Relaxed surfaces of Zr3Tc3SiP2 (P-62m)

Miller indices refer to the conventional cell with roughly a = 6.6 Å, c = 3.8 Å. A slab's termination, or an adsorbate's site, needn't be the most stable one. Unless it was free, the lattice is the bulk crystal's, which may come from another functional.

A (10-12) slab (14 P, 7 Si, 21 Tc and 21 Zr atoms), relaxed in r2SCAN:
63
Lattice="6.8357 0 0 0 12.3367 0 0 0 26.3354" pbc="T T F"
P 0.048 7.932 7.62
Zr 1.256 2.208 7.75
Tc 2.476 7.577 8.08
Si 6.788 12.241 8.149
Zr 4.098 0.007 8.305
Tc 5.196 6.238 8.434
P 6.814 4.286 8.497
Zr 1.308 9.902 8.815
Tc 2.565 4.738 8.856
P 3.533 2.445 8.972
Zr 4.833 8.925 9.043
Tc 5.974 1.891 9.464
Tc 1.716 0.5 9.837
Zr 0.665 6.588 9.843
Si 3.466 6.664 9.967
P 3.394 10.891 10.314
Tc 5.944 11.42 10.293
Zr 4.826 4.305 10.467
Zr 1.416 3.288 10.786
P 6.818 9.06 10.94
Tc 2.554 8.602 11.088
Zr 4.025 0.96 11.489
Si 6.822 0.999 11.524
Tc 5.191 7.164 11.528
Tc 2.568 5.703 11.987
P 6.831 5.214 12.063
Zr 1.405 11.024 12.176
Zr 4.793 9.966 12.467
P 3.424 3.327 12.585
Tc 5.955 2.905 12.78
Tc 1.721 1.461 13.168
Zr 0.669 7.629 13.168
Si 3.45 7.629 13.168
Tc 5.955 0.017 13.555
P 3.424 11.932 13.75
Zr 4.793 5.293 13.868
Zr 1.405 4.235 14.159
Tc 2.568 9.555 14.348
P 6.831 10.045 14.272
Si 6.822 1.923 14.811
Zr 4.025 1.962 14.846
Tc 5.191 8.094 14.807
Tc 2.554 6.657 15.247
P 6.818 6.198 15.395
Zr 1.416 11.97 15.549
Zr 4.826 10.954 15.868
Tc 5.944 3.839 16.042
P 3.394 4.368 16.021
Si 3.466 8.594 16.369
Tc 1.716 2.422 16.498
Zr 0.665 8.67 16.492
Tc 5.974 1.031 16.871
Zr 4.833 6.333 17.292
P 3.533 0.477 17.363
Zr 1.308 5.356 17.52
Tc 2.565 10.52 17.479
P 6.814 10.973 17.838
Tc 5.196 9.02 17.902
Zr 4.098 2.915 18.031
Si 6.788 3.018 18.186
Tc 2.476 7.682 18.255
Zr 1.256 0.714 18.585
P 0.048 7.326 18.716

A (10-11) slab (8 P, 4 Si, 12 Tc and 12 Zr atoms), relaxed in r2SCAN with the first 14 atoms held:
36
Lattice="6.8357 0 0 3.4178 6.86 0 0 0 26.6881" pbc="T T F"
P 6.836 6.033 11.212
Zr 4.05 1.751 11.71
Si 6.836 1.751 11.71
P 3.418 4.33 12.209
Tc 5.975 3.914 12.452
Zr 4.811 6.53 12.929
Tc 1.722 2.627 13.206
Zr 8.228 5.585 13.482
Tc 5.975 1.34 13.959
P 3.418 0.924 14.203
Zr 4.05 3.503 14.701
Si 6.836 3.503 14.701
P 3.418 6.081 15.2
Tc 5.975 5.665 15.443
Zr 1.35 2.046 7.746
P 6.884 4.226 8.111
Tc 2.458 4.681 8.296
Si 10.227 6.846 8.666
Zr 7.468 6.768 8.827
P 3.574 2.539 8.928
Tc 5.997 2.177 9.491
Zr 4.827 4.787 9.872
Tc 1.73 0.896 10.234
Zr 8.275 3.805 10.505
Tc 9.386 6.459 10.984
Zr 1.436 1.441 15.951
Tc 8.566 4.37 16.186
Zr 4.813 0.449 16.482
Tc 5.999 3.029 16.91
P 3.576 2.677 17.462
Zr 3.976 5.322 17.636
Si 6.674 5.149 17.779
Tc 2.529 0.519 18.164
P 6.935 1.042 18.434
Zr 8.285 3.334 18.745
Tc 8.57 6.172 18.812
